Relaxed structures from a DFT study of O on Se's site in free-standing monolayer 1T-ZrSe2

They can include metastable forms and reference structures, such as a clean host or a free molecule. Learned potentials proposed many of the starting structures, and made any amorphous part.

A slab (OSe71Zr36, charge +2), relaxed in r2SCAN+rVV10:
108
Lattice="22.7573 0 0 -11.3786 19.7084 0 0 0 19" pbc="T T F"
Se 1.425 1.604 7.697
Se 0.215 3.7 7.693
Se -3.82 10.911 7.904
Se 0.027 10.906 7.933
Se -5.733 14.223 7.906
Se -1.911 14.221 7.878
Se 1.927 14.223 7.919
Se 0.009 17.543 7.92
Se -3.814 17.557 7.936
Se 20.702 0.996 7.963
Se 13.265 1.113 7.992
Se 17.043 1.078 7.996
Se 9.465 1.152 8.004
Se 19.087 4.297 8.017
Se 15.181 4.366 8.005
Se -1.791 7.572 8.031
Se 13.264 7.643 8.039
Se 17.092 7.611 7.991
Se 3.838 10.899 8.002
Se 11.359 10.943 8.041
Se 15.151 10.933 7.987
Se 5.705 14.209 7.992
Se 9.48 14.241 8.009
Se 13.244 14.274 7.995
Se 3.804 17.52 7.971
Se 7.563 17.496 7.997
Se -7.61 17.649 8.034
Se 11.372 17.656 8.022
Se 5.59 1.117 8.126
Se 7.526 4.375 8.143
Se 11.353 4.382 8.068
Se 1.87 7.559 8.125
Se 5.661 7.607 8.142
Se 9.447 7.639 8.107
Se 7.58 10.918 8.069
Se 3.683 4.31 8.275
Zr 0.002 13.141 9.43
Zr -1.89 16.417 9.43
Zr 7.672 0.014 9.532
Zr 17.064 3.264 9.528
Zr 18.979 6.508 9.543
Zr 17.049 9.826 9.542
Zr -1.952 9.897 9.451
Zr 1.956 9.916 9.529
Zr -3.8 13.131 9.453
Zr 15.141 13.13 9.544
Zr 3.808 13.159 9.533
Zr -5.678 16.348 9.454
Zr 1.883 16.411 9.486
Zr 9.467 16.424 9.532
Zr 13.232 16.46 9.547
Zr 0.028 19.704 9.535
Zr 22.633 0.14 9.632
Zr 20.923 3.102 9.628
Zr 13.27 3.28 9.597
Zr 11.389 6.568 9.639
Zr 15.185 6.552 9.579
Zr 13.27 9.846 9.58
Zr 9.49 9.856 9.639
Zr 7.584 13.13 9.599
Zr 11.374 13.152 9.582
Zr 5.673 16.413 9.56
Zr 3.779 19.693 9.558
Zr 7.529 19.671 9.591
Zr 5.676 3.298 9.728
Zr 9.48 3.297 9.669
Zr 3.804 6.545 9.726
Zr 7.592 6.568 9.718
Zr 5.704 9.84 9.668
Zr 0.003 6.812 9.802
Zr -7.372 19.584 9.803
Zr 1.754 3.199 9.918
O -0.07 2.144 10.347
Se -1.904 12.048 11.021
Se -3.789 15.312 11.023
Se -0.029 15.307 11.021
Se 18.993 2.148 11.146
Se 15.205 2.178 11.127
Se -1.823 5.338 11.069
Se 17.114 5.441 11.122
Se -3.765 8.744 11.064
Se 15.198 8.751 11.13
Se -5.669 12.05 11.056
Se 1.854 12.059 11.075
Se 13.286 12.062 11.131
Se 3.747 15.309 11.099
Se -7.58 15.353 11.068
Se 7.595 15.355 11.129
Se 11.377 15.377 11.126
Se -1.9 18.562 11.076
Se 1.862 18.577 11.099
Se 5.624 18.571 11.146
Se -9.56 18.738 11.074
Se 9.463 18.652 11.149
Se 7.601 2.129 11.207
Se 11.402 2.147 11.157
Se 9.504 5.462 11.238
Se 13.31 5.46 11.167
Se 3.751 8.795 11.205
Se 7.59 8.777 11.238
Se 11.404 8.769 11.186
Se -0.031 8.893 11.201
Se 5.667 12.077 11.157
Se 9.491 12.073 11.168
Se -5.587 18.514 11.203
Se 3.704 2.107 11.266
Se 1.784 5.433 11.263
Se 5.676 5.462 11.307

A slab (OSe71Zr36, charge +2), relaxed in r2SCAN+rVV10:
108
Lattice="22.7573 0 0 -11.3786 19.7084 0 0 0 19" pbc="T T F"
Se 1.963 1.056 7.847
Se 20.794 1.056 7.847
Se 0.001 4.459 7.848
Se 5.705 1.094 7.975
Se 9.482 1.091 8.007
Se 13.275 1.091 8.006
Se 17.052 1.094 7.973
Se 3.743 4.353 7.958
Se 7.573 4.375 7.989
Se 11.379 4.373 8
Se 15.184 4.374 7.987
Se 19.016 4.351 7.958
Se -1.903 7.68 7.977
Se 1.904 7.68 7.977
Se 5.677 7.659 7.991
Se 9.478 7.664 7.995
Se 13.279 7.664 7.995
Se 17.08 7.658 7.99
Se -3.79 10.952 8.011
Se 0 10.952 8.016
Se 3.79 10.952 8.012
Se 7.579 10.953 8.005
Se 11.379 10.955 7.998
Se 15.178 10.954 8.005
Se -5.687 14.235 8.012
Se -1.897 14.233 8.021
Se 1.897 14.233 8.022
Se 5.686 14.235 8.012
Se 9.483 14.247 7.994
Se 13.274 14.248 7.994
Se -7.578 17.504 7.978
Se -3.792 17.517 8.014
Se 0 17.518 8.019
Se 3.792 17.516 8.013
Se 7.578 17.504 7.977
Se 11.379 17.576 7.961
Zr 3.784 0.005 9.507
Zr 18.973 0.006 9.506
Zr 0 0.165 9.478
Zr -1.753 3.203 9.478
Zr 1.754 3.204 9.477
Zr 5.645 3.284 9.528
Zr 17.11 3.285 9.526
Zr -3.771 6.533 9.528
Zr 3.772 6.534 9.531
Zr 0 6.56 9.51
Zr -9.504 16.461 9.534
Zr 9.503 16.463 9.532
Zr 7.58 0.006 9.577
Zr 11.379 0.004 9.582
Zr 15.179 0.006 9.575
Zr 9.471 3.285 9.566
Zr 13.285 3.284 9.566
Zr 7.572 6.561 9.552
Zr 11.379 6.567 9.558
Zr 15.185 6.562 9.551
Zr -5.684 9.846 9.571
Zr -1.898 9.846 9.58
Zr 1.898 9.846 9.58
Zr 5.685 9.846 9.572
Zr 9.48 9.855 9.562
Zr 13.277 9.856 9.561
Zr -7.591 13.148 9.573
Zr -3.796 13.138 9.587
Zr 0 13.136 9.588
Zr 3.796 13.137 9.588
Zr 7.591 13.149 9.573
Zr 11.378 13.155 9.557
Zr -5.698 16.427 9.58
Zr -1.899 16.425 9.586
Zr 1.899 16.426 9.586
Zr 5.697 16.427 9.58
O 0 2.19 10.096
Se 3.695 2.201 11.063
Se 7.554 2.205 11.12
Se 11.379 2.201 11.135
Se 15.203 2.205 11.119
Se 19.062 2.201 11.062
Se -1.857 5.384 11.064
Se 1.857 5.383 11.064
Se 5.664 5.459 11.111
Se 9.474 5.477 11.126
Se 13.284 5.477 11.125
Se 17.094 5.458 11.11
Se -3.789 8.723 11.123
Se 0 8.724 11.122
Se 3.789 8.724 11.124
Se 7.585 8.749 11.129
Se 15.173 8.749 11.128
Se 11.379 8.758 11.127
Se -5.698 12.038 11.141
Se 5.698 12.039 11.142
Se 9.489 12.049 11.131
Se 13.268 12.048 11.131
Se -7.614 15.35 11.125
Se -3.801 15.332 11.15
Se 3.801 15.332 11.15
Se 7.614 15.35 11.125
Se 11.378 15.36 11.115
Se -5.72 18.633 11.12
Se -1.902 18.622 11.147
Se 1.902 18.622 11.146
Se 5.72 18.633 11.119
Se -9.541 18.695 11.065
Se 9.541 18.694 11.064
Se -1.899 12.036 11.151
Se 1.899 12.036 11.151
Se 0 15.33 11.153

A slab (OSe71Zr36), relaxed in r2SCAN+rVV10:
108
Lattice="22.7573 0 0 -11.3786 19.7084 0 0 0 19" pbc="T T F"
Se 1.974 1.05 7.817
Se 20.784 1.05 7.815
Se 0.002 4.471 7.816
Se 3.756 4.359 7.947
Se 19.004 4.358 7.944
Se 11.379 17.56 7.947
Se 5.719 1.094 7.981
Se 9.487 1.093 8.039
Se 13.268 1.093 8.037
Se 17.038 1.093 7.977
Se 7.584 4.38 8.013
Se 11.378 4.377 8.036
Se 15.174 4.38 8.01
Se -1.91 7.693 7.979
Se 1.911 7.693 7.98
Se 5.689 7.663 8.013
Se 9.482 7.665 8.035
Se 13.274 7.665 8.033
Se 17.069 7.663 8.011
Se 7.583 10.95 8.039
Se 11.379 10.949 8.035
Se -3.794 10.957 8.041
Se 0.001 10.96 8.042
Se 3.795 10.956 8.041
Se 15.174 10.951 8.039
Se -5.684 14.229 8.042
Se 5.684 14.229 8.04
Se 9.483 14.234 8.013
Se 13.275 14.235 8.014
Se -7.568 17.494 7.981
Se -3.785 17.513 8.043
Se 3.784 17.513 8.04
Se 7.569 17.492 7.979
Se -1.896 14.234 8.059
Se 1.896 14.234 8.058
Se -0.001 17.517 8.058
Zr 0.001 0.167 9.432
Zr -1.758 3.206 9.434
Zr 1.754 3.207 9.433
Zr 3.786 0.003 9.491
Zr 18.972 0.005 9.487
Zr 5.645 3.282 9.529
Zr 17.107 3.285 9.525
Zr -3.77 6.535 9.527
Zr 3.774 6.535 9.53
Zr 0.003 6.565 9.488
Zr -9.505 16.46 9.528
Zr 9.502 16.463 9.528
Zr 7.581 0.004 9.597
Zr 11.379 0.003 9.615
Zr 15.178 0.004 9.593
Zr 9.471 3.284 9.597
Zr 13.284 3.283 9.596
Zr 7.574 6.562 9.584
Zr 11.379 6.568 9.598
Zr 15.185 6.563 9.581
Zr -5.684 9.847 9.598
Zr -1.898 9.848 9.596
Zr 1.898 9.849 9.597
Zr 5.685 9.847 9.6
Zr 9.48 9.855 9.601
Zr 13.277 9.857 9.599
Zr -7.59 13.149 9.601
Zr -3.795 13.138 9.62
Zr 0 13.137 9.622
Zr 3.796 13.138 9.618
Zr 7.591 13.15 9.599
Zr 11.378 13.154 9.584
Zr -5.697 16.426 9.598
Zr -1.899 16.425 9.622
Zr 1.899 16.425 9.62
Zr 5.696 16.426 9.596
O -0.001 2.192 10.048
Se 3.675 2.202 11.042
Se 19.082 2.201 11.039
Se -1.848 5.368 11.04
Se 1.847 5.368 11.042
Se -9.552 18.711 11.041
Se 9.55 18.709 11.04
Se 7.54 2.206 11.135
Se 15.219 2.206 11.132
Se 5.65 5.453 11.117
Se 17.107 5.452 11.114
Se -3.783 8.711 11.134
Se 0 8.707 11.123
Se 3.784 8.711 11.136
Se -7.623 15.361 11.137
Se 7.623 15.361 11.135
Se 11.379 15.374 11.117
Se -5.735 18.64 11.124
Se 5.734 18.641 11.121
Se 11.38 2.202 11.164
Se 9.47 5.475 11.157
Se 13.288 5.475 11.155
Se 7.581 8.748 11.158
Se 15.178 8.747 11.156
Se 11.379 8.759 11.163
Se -5.699 12.037 11.168
Se -1.899 12.028 11.176
Se 1.9 12.028 11.176
Se 5.7 12.038 11.167
Se 9.489 12.055 11.158
Se 13.267 12.054 11.158
Se -3.808 15.334 11.176
Se 0.001 15.33 11.185
Se 3.809 15.335 11.174
Se -1.908 18.626 11.175
Se 1.909 18.625 11.173

A slab (OSe71Zr36, charge +1, net moment 1 μB), relaxed in r2SCAN+rVV10:
108
Lattice="22.7573 0 0 -11.3786 19.7084 0 0 0 19" pbc="T T F"
Se 1.971 1.051 7.822
Se 20.787 1.052 7.82
Se 0.001 4.466 7.82
Se 3.75 4.355 7.941
Se 19.008 4.355 7.939
Se 11.38 17.566 7.942
Se 5.716 1.091 7.972
Se 9.487 1.087 8.023
Se 13.269 1.088 8.021
Se 17.041 1.09 7.969
Se 7.58 4.375 7.99
Se 11.379 4.373 8.009
Se 15.178 4.375 7.988
Se -1.906 7.691 7.971
Se 1.907 7.691 7.971
Se 5.683 7.662 7.991
Se 9.48 7.665 8.001
Se 13.277 7.664 8.001
Se 17.075 7.663 7.99
Se -3.79 10.958 8.026
Se 0 10.961 8.032
Se 3.79 10.957 8.024
Se 7.579 10.953 8.011
Se 11.379 10.952 8.004
Se 15.178 10.954 8.013
Se -5.681 14.232 8.028
Se 1.894 14.235 8.048
Se 5.681 14.232 8.024
Se 9.482 14.239 7.993
Se 13.277 14.24 7.994
Se -7.567 17.496 7.975
Se -3.784 17.512 8.034
Se 0 17.514 8.048
Se 3.784 17.512 8.03
Se 7.569 17.496 7.971
Se -1.894 14.235 8.05
Zr 0.002 0.167 9.443
Zr -1.757 3.205 9.442
Zr 1.755 3.206 9.442
Zr 3.786 0.004 9.49
Zr 18.973 0.006 9.487
Zr 5.645 3.282 9.519
Zr 17.107 3.286 9.515
Zr -3.772 6.534 9.516
Zr 3.772 6.534 9.519
Zr 0 6.562 9.488
Zr -9.504 16.461 9.52
Zr 9.504 16.464 9.518
Zr 7.581 0.004 9.589
Zr 11.38 0.003 9.604
Zr 15.179 0.005 9.585
Zr 9.471 3.284 9.574
Zr 13.284 3.283 9.574
Zr 7.572 6.562 9.554
Zr 11.378 6.567 9.565
Zr 15.183 6.564 9.554
Zr -5.684 9.847 9.578
Zr -1.898 9.846 9.589
Zr 1.898 9.847 9.586
Zr 5.685 9.847 9.577
Zr 9.48 9.856 9.568
Zr 13.277 9.857 9.568
Zr -7.591 13.149 9.581
Zr -3.795 13.137 9.609
Zr 0.001 13.136 9.616
Zr 3.797 13.137 9.606
Zr 7.591 13.15 9.577
Zr 11.378 13.156 9.558
Zr -5.697 16.426 9.592
Zr -1.898 16.424 9.616
Zr 1.9 16.425 9.614
Zr 5.698 16.426 9.587
O 0 2.192 10.059
Se 3.683 2.203 11.042
Se 19.074 2.203 11.039
Se -1.853 5.375 11.04
Se 1.852 5.374 11.041
Se -9.548 18.703 11.043
Se 9.547 18.702 11.041
Se 7.545 2.21 11.122
Se 11.379 2.207 11.146
Se 15.213 2.209 11.12
Se 5.657 5.456 11.102
Se 9.472 5.479 11.129
Se 13.286 5.479 11.128
Se 17.1 5.455 11.1
Se -3.789 8.713 11.123
Se 0 8.71 11.119
Se 3.789 8.714 11.122
Se 7.584 8.747 11.131
Se 15.173 8.746 11.131
Se 11.378 8.758 11.132
Se 5.703 12.036 11.149
Se 13.265 12.05 11.134
Se 9.491 12.051 11.133
Se -7.623 15.355 11.126
Se 7.622 15.355 11.123
Se 11.379 15.367 11.104
Se -5.731 18.639 11.121
Se 5.731 18.639 11.117
Se -5.703 12.035 11.152
Se -1.901 12.027 11.169
Se 1.903 12.028 11.167
Se -3.808 15.332 11.17
Se 0.001 15.329 11.18
Se 3.81 15.332 11.166
Se -1.907 18.627 11.167
Se 1.908 18.627 11.165

A slab (OSe71Zr36), relaxed in HSE06:
108
Lattice="22.7534 0 0 -11.3767 19.705 0 0 0 19" pbc="T T F"
Se 1.978 1.048 7.822
Se 20.775 1.048 7.821
Se 0.001 4.474 7.821
Se 18.998 4.358 7.95
Se 5.717 1.092 7.986
Se 9.486 1.094 8.043
Se 13.267 1.094 8.043
Se 17.036 1.093 7.986
Se 3.754 4.357 7.95
Se 7.583 4.38 8.017
Se 11.377 4.377 8.043
Se 15.171 4.38 8.017
Se -1.909 7.689 7.987
Se 1.908 7.69 7.986
Se 5.688 7.661 8.017
Se 9.481 7.663 8.04
Se 13.272 7.663 8.041
Se 17.065 7.661 8.018
Se 7.582 10.948 8.043
Se 11.377 10.946 8.04
Se 15.171 10.948 8.044
Se -3.794 10.952 8.044
Se 0 10.956 8.045
Se 3.794 10.952 8.043
Se -5.685 14.227 8.044
Se 5.685 14.227 8.043
Se 9.482 14.232 8.016
Se 13.272 14.232 8.017
Se -7.567 17.492 7.986
Se -3.785 17.511 8.044
Se 3.785 17.511 8.044
Se 7.568 17.492 7.985
Se 11.377 17.559 7.95
Se -1.896 14.231 8.059
Se 1.896 14.232 8.059
Se 0 17.515 8.059
Zr 0.001 0.171 9.431
Zr -1.756 3.203 9.43
Zr 1.752 3.203 9.432
Zr 3.786 0.003 9.499
Zr 18.968 0.005 9.497
Zr 5.645 3.282 9.528
Zr 17.104 3.285 9.528
Zr -3.77 6.533 9.53
Zr 3.773 6.533 9.528
Zr 0.002 6.562 9.498
Zr -9.503 16.458 9.527
Zr 9.501 16.46 9.527
Zr 7.58 0.004 9.597
Zr 11.377 0.003 9.615
Zr 15.175 0.004 9.597
Zr 9.469 3.283 9.599
Zr 13.281 3.283 9.6
Zr 7.572 6.56 9.585
Zr 11.377 6.567 9.602
Zr 15.182 6.562 9.587
Zr -5.683 9.845 9.601
Zr -1.898 9.846 9.598
Zr 1.898 9.847 9.598
Zr 5.683 9.845 9.6
Zr 9.478 9.853 9.601
Zr 13.274 9.855 9.602
Zr -7.589 13.147 9.601
Zr -3.795 13.136 9.616
Zr 0 13.134 9.619
Zr 3.795 13.136 9.615
Zr 7.59 13.147 9.6
Zr 11.376 13.152 9.585
Zr -5.696 16.423 9.598
Zr -1.899 16.422 9.619
Zr 1.898 16.422 9.618
Zr 5.695 16.423 9.597
O -0.001 2.19 10.032
Se 3.674 2.204 11.041
Se 19.08 2.204 11.039
Se -1.849 5.364 11.04
Se 1.849 5.365 11.041
Se -9.552 18.707 11.04
Se 9.551 18.706 11.04
Se 7.537 2.205 11.132
Se 15.216 2.205 11.133
Se 5.649 5.451 11.114
Se 17.104 5.451 11.116
Se -3.782 8.71 11.134
Se 0.001 8.708 11.124
Se 3.783 8.709 11.133
Se -7.622 15.359 11.133
Se 7.622 15.359 11.132
Se 11.377 15.372 11.114
Se -5.731 18.635 11.123
Se 5.731 18.635 11.123
Se 11.377 2.2 11.164
Se 9.467 5.473 11.156
Se 13.285 5.474 11.156
Se 7.579 8.746 11.156
Se 15.175 8.747 11.157
Se 11.377 8.758 11.163
Se -5.698 12.037 11.164
Se -1.899 12.027 11.171
Se 1.899 12.027 11.171
Se 5.698 12.036 11.164
Se 9.487 12.054 11.156
Se 13.266 12.053 11.156
Se -3.806 15.331 11.171
Se 0 15.327 11.179
Se 3.807 15.331 11.17
Se -1.908 18.621 11.17
Se 1.907 18.621 11.17

A slab (OSe71Zr36, charge -1, net moment 1 μB), relaxed in r2SCAN+rVV10:
108
Lattice="22.7573 0 0 -11.3786 19.7084 0 0 0 19" pbc="T T F"
Se 1.972 1.051 7.821
Se 20.782 1.05 7.816
Se 0 4.47 7.815
Se 19.002 4.358 7.947
Se 5.715 1.095 7.981
Se 9.484 1.094 8.04
Se 13.267 1.093 8.034
Se 17.036 1.094 7.98
Se 3.754 4.358 7.952
Se 7.58 4.381 8.011
Se 11.375 4.378 8.038
Se 15.173 4.38 8.006
Se -1.912 7.693 7.979
Se 1.911 7.692 7.977
Se 5.684 7.665 8.017
Se 9.479 7.667 8.031
Se 13.27 7.668 8.034
Se 17.068 7.663 8.007
Se -3.796 10.957 8.034
Se -0.001 10.961 8.04
Se 3.794 10.957 8.037
Se 7.581 10.953 8.044
Se 11.376 10.952 8.033
Se 15.171 10.954 8.039
Se -5.688 14.232 8.042
Se 5.684 14.23 8.038
Se 9.48 14.239 8.02
Se 13.272 14.238 8.014
Se -7.573 17.496 7.982
Se -3.788 17.515 8.043
Se 3.783 17.513 8.042
Se 7.57 17.492 7.98
Se 11.378 17.562 7.954
Se -1.897 14.236 8.052
Se 1.894 14.236 8.058
Se -0.002 17.517 8.052
Zr -0.002 0.166 9.435
Zr -1.759 3.206 9.436
Zr 1.753 3.208 9.436
Zr 3.784 0.005 9.498
Zr 18.968 0.001 9.491
Zr 5.647 3.284 9.535
Zr 17.106 3.284 9.528
Zr -3.771 6.537 9.529
Zr 3.774 6.536 9.535
Zr 0.004 6.568 9.489
Zr -9.505 16.459 9.536
Zr 9.502 16.462 9.538
Zr 7.58 0.004 9.597
Zr 11.378 0.002 9.616
Zr 15.175 0.004 9.595
Zr 9.47 3.284 9.599
Zr 13.282 3.284 9.597
Zr 7.573 6.563 9.586
Zr 11.377 6.569 9.6
Zr 15.184 6.563 9.58
Zr -5.685 9.848 9.597
Zr -1.898 9.85 9.593
Zr 5.683 9.848 9.604
Zr 1.898 9.851 9.597
Zr 9.478 9.856 9.603
Zr 13.275 9.857 9.601
Zr -7.591 13.15 9.603
Zr -3.795 13.14 9.617
Zr 0 13.137 9.62
Zr 3.795 13.138 9.62
Zr 7.59 13.15 9.605
Zr 11.376 13.153 9.589
Zr -5.697 16.427 9.598
Zr -1.899 16.425 9.622
Zr 1.898 16.425 9.62
Zr 5.694 16.425 9.6
O -0.001 2.192 10.054
Se 19.081 2.201 11.045
Se -1.848 5.369 11.044
Se 1.847 5.368 11.045
Se 9.551 18.711 11.046
Se 3.674 2.203 11.051
Se 7.543 2.204 11.138
Se 15.219 2.206 11.134
Se 5.652 5.453 11.127
Se 17.106 5.453 11.114
Se -3.782 8.711 11.134
Se 0 8.709 11.128
Se 3.784 8.712 11.139
Se -7.62 15.359 11.141
Se 7.622 15.36 11.142
Se 11.379 15.372 11.13
Se -5.732 18.638 11.127
Se 5.733 18.64 11.13
Se -9.553 18.712 11.052
Se 11.38 2.202 11.17
Se 9.471 5.474 11.158
Se 13.288 5.475 11.16
Se 7.581 8.748 11.167
Se 15.178 8.747 11.16
Se 11.381 8.758 11.165
Se -5.698 12.037 11.172
Se -1.898 12.027 11.174
Se 1.898 12.028 11.182
Se 5.699 12.038 11.171
Se 9.49 12.054 11.168
Se 13.27 12.053 11.16
Se -3.807 15.333 11.181
Se 0.002 15.328 11.185
Se 3.807 15.334 11.183
Se -1.908 18.625 11.18
Se 1.91 18.624 11.174

A slab (OSe71Zr36, charge -2), relaxed in r2SCAN+rVV10:
108
Lattice="22.7573 0 0 -11.3786 19.7084 0 0 0 19" pbc="T T F"
Se 1.969 1.053 7.819
Se 20.781 1.053 7.819
Se -0.003 4.47 7.819
Se 5.716 1.099 7.979
Se 9.484 1.098 8.038
Se 13.268 1.098 8.037
Se 17.035 1.098 7.983
Se 3.752 4.359 7.957
Se 7.581 4.381 8.017
Se 11.376 4.38 8.049
Se 15.171 4.381 8.018
Se 18.999 4.36 7.958
Se -1.916 7.692 7.982
Se 1.91 7.691 7.979
Se 5.685 7.665 8.018
Se 9.481 7.667 8.04
Se 13.27 7.667 8.043
Se 17.066 7.664 8.018
Se 11.376 10.95 8.04
Se -3.799 10.954 8.037
Se -0.003 10.958 8.04
Se 3.794 10.954 8.034
Se 7.582 10.952 8.048
Se 15.17 10.952 8.05
Se -5.692 14.231 8.038
Se -1.899 14.236 8.046
Se 1.892 14.236 8.048
Se 5.686 14.231 8.035
Se 9.48 14.238 8.019
Se 13.271 14.238 8.017
Se -7.576 17.494 7.979
Se -3.79 17.517 8.039
Se -0.003 17.52 8.046
Se 3.783 17.517 8.041
Se 7.57 17.493 7.98
Se 11.376 17.564 7.958
Zr -0.004 0.162 9.439
Zr -1.759 3.206 9.441
Zr 1.753 3.208 9.44
Zr 3.783 0.006 9.495
Zr 18.966 0.003 9.496
Zr 5.648 3.286 9.54
Zr 17.104 3.285 9.541
Zr -3.775 6.538 9.541
Zr 3.772 6.538 9.54
Zr -0.001 6.568 9.495
Zr -9.504 16.459 9.541
Zr 9.499 16.459 9.541
Zr 7.578 0.004 9.597
Zr 11.375 0.003 9.616
Zr 15.173 0.004 9.599
Zr 9.47 3.285 9.608
Zr 13.281 3.285 9.609
Zr 7.572 6.564 9.596
Zr 11.376 6.57 9.614
Zr 15.182 6.564 9.598
Zr -5.686 9.85 9.609
Zr 5.681 9.849 9.607
Zr -1.9 9.851 9.599
Zr 1.895 9.851 9.598
Zr 9.477 9.857 9.612
Zr 13.273 9.857 9.614
Zr -7.592 13.15 9.608
Zr -3.797 13.141 9.616
Zr -0.002 13.138 9.616
Zr 3.792 13.14 9.615
Zr 7.586 13.15 9.608
Zr 11.376 13.154 9.597
Zr -5.697 16.429 9.597
Zr -1.901 16.426 9.616
Zr 1.896 16.426 9.616
Zr 5.691 16.427 9.598
O -0.003 2.192 10.059
Se 3.671 2.202 11.055
Se 7.538 2.204 11.144
Se 15.216 2.204 11.145
Se 19.081 2.202 11.055
Se -1.848 5.368 11.055
Se 1.845 5.368 11.054
Se 5.648 5.453 11.136
Se 17.105 5.453 11.135
Se -3.783 8.714 11.145
Se -0.001 8.711 11.136
Se 3.78 8.714 11.143
Se -7.621 15.363 11.144
Se 7.618 15.362 11.144
Se 11.377 15.375 11.137
Se -5.735 18.64 11.132
Se 5.73 18.639 11.136
Se -9.554 18.713 11.055
Se 9.55 18.712 11.054
Se 11.376 2.199 11.18
Se 9.467 5.474 11.174
Se 13.285 5.475 11.177
Se 7.576 8.751 11.176
Se 11.377 8.761 11.178
Se 15.176 8.751 11.178
Se -5.699 12.042 11.18
Se -1.899 12.031 11.18
Se 1.896 12.031 11.181
Se 5.694 12.041 11.177
Se 9.485 12.057 11.177
Se 13.268 12.057 11.175
Se -3.809 15.337 11.181
Se -0.002 15.33 11.18
Se 3.804 15.336 11.181
Se -1.911 18.623 11.181
Se 1.907 18.622 11.18

A slab (OSe71Zr36), relaxed in rev-vdW-DF2:
108
Lattice="22.6628 0 0 -11.3314 19.6266 0 0 0 19" pbc="T T F"
Se 1.966 1.045 7.804
Se 20.697 1.045 7.804
Se 0.001 4.451 7.804
Se 3.74 4.34 7.93
Se 18.923 4.341 7.931
Se 11.331 17.489 7.931
Se 5.697 1.09 7.962
Se 9.448 1.089 8.021
Se 13.214 1.089 8.021
Se 16.965 1.09 7.963
Se 7.554 4.365 7.997
Se 11.332 4.361 8.021
Se 15.109 4.365 7.997
Se 5.668 7.63 7.997
Se 9.443 7.633 8.022
Se 13.22 7.632 8.022
Se 16.994 7.63 7.998
Se -1.905 7.66 7.963
Se 1.904 7.661 7.963
Se -3.778 10.909 8.021
Se 0 10.911 8.022
Se 3.779 10.909 8.021
Se 7.554 10.904 8.021
Se 11.332 10.904 8.022
Se 15.109 10.904 8.021
Se -5.662 14.17 8.021
Se -1.889 14.175 8.035
Se 1.889 14.175 8.035
Se 5.661 14.171 8.021
Se 9.446 14.173 7.997
Se 13.216 14.173 7.997
Se -7.537 17.418 7.962
Se -3.77 17.442 8.021
Se 0 17.446 8.035
Se 3.77 17.442 8.021
Se 7.538 17.418 7.962
Zr 0.001 0.156 9.446
Zr -1.756 3.195 9.445
Zr 1.754 3.195 9.445
Zr 3.769 0.004 9.485
Zr 18.894 0.007 9.485
Zr 5.627 3.27 9.529
Zr 17.033 3.272 9.529
Zr -3.757 6.51 9.53
Zr 0.001 6.534 9.485
Zr 3.759 6.511 9.529
Zr -9.462 16.388 9.528
Zr 9.461 16.391 9.529
Zr 7.55 0.003 9.598
Zr 11.332 0.003 9.613
Zr 15.115 0.004 9.598
Zr 9.433 3.27 9.597
Zr 13.228 3.269 9.598
Zr 7.542 6.535 9.592
Zr 11.332 6.541 9.603
Zr 15.121 6.536 9.593
Zr -5.66 9.807 9.598
Zr -1.889 9.807 9.599
Zr 1.889 9.807 9.598
Zr 5.66 9.807 9.598
Zr 9.441 9.813 9.603
Zr 13.221 9.815 9.604
Zr -7.557 13.094 9.598
Zr -3.78 13.083 9.614
Zr 0 13.082 9.616
Zr 3.78 13.083 9.614
Zr 7.558 13.094 9.598
Zr 11.331 13.099 9.592
Zr -5.672 16.359 9.598
Zr -1.891 16.357 9.615
Zr 1.89 16.357 9.615
Zr 5.671 16.359 9.598
O 0 2.181 10.068
Se 3.666 2.193 11.062
Se 18.997 2.192 11.062
Se -1.843 5.349 11.063
Se 1.843 5.349 11.062
Se 5.626 5.429 11.138
Se 17.036 5.429 11.14
Se 0.001 8.669 11.141
Se 11.332 15.311 11.138
Se -9.509 18.627 11.062
Se -5.712 18.563 11.14
Se 5.712 18.563 11.14
Se 9.509 18.626 11.062
Se 7.51 2.197 11.153
Se 11.331 2.191 11.183
Se 15.153 2.197 11.153
Se 9.431 5.45 11.178
Se 13.231 5.45 11.179
Se -3.769 8.676 11.154
Se 3.769 8.676 11.153
Se 7.548 8.714 11.178
Se 11.331 8.723 11.186
Se 15.116 8.714 11.179
Se -5.675 11.989 11.183
Se -1.891 11.98 11.19
Se 1.891 11.98 11.19
Se 5.675 11.989 11.183
Se 9.447 12.005 11.178
Se 13.215 12.005 11.179
Se -7.591 15.296 11.153
Se -3.791 15.27 11.19
Se 0 15.265 11.196
Se 3.791 15.27 11.19
Se 7.591 15.296 11.153
Se -1.9 18.546 11.19
Se 1.899 18.545 11.19
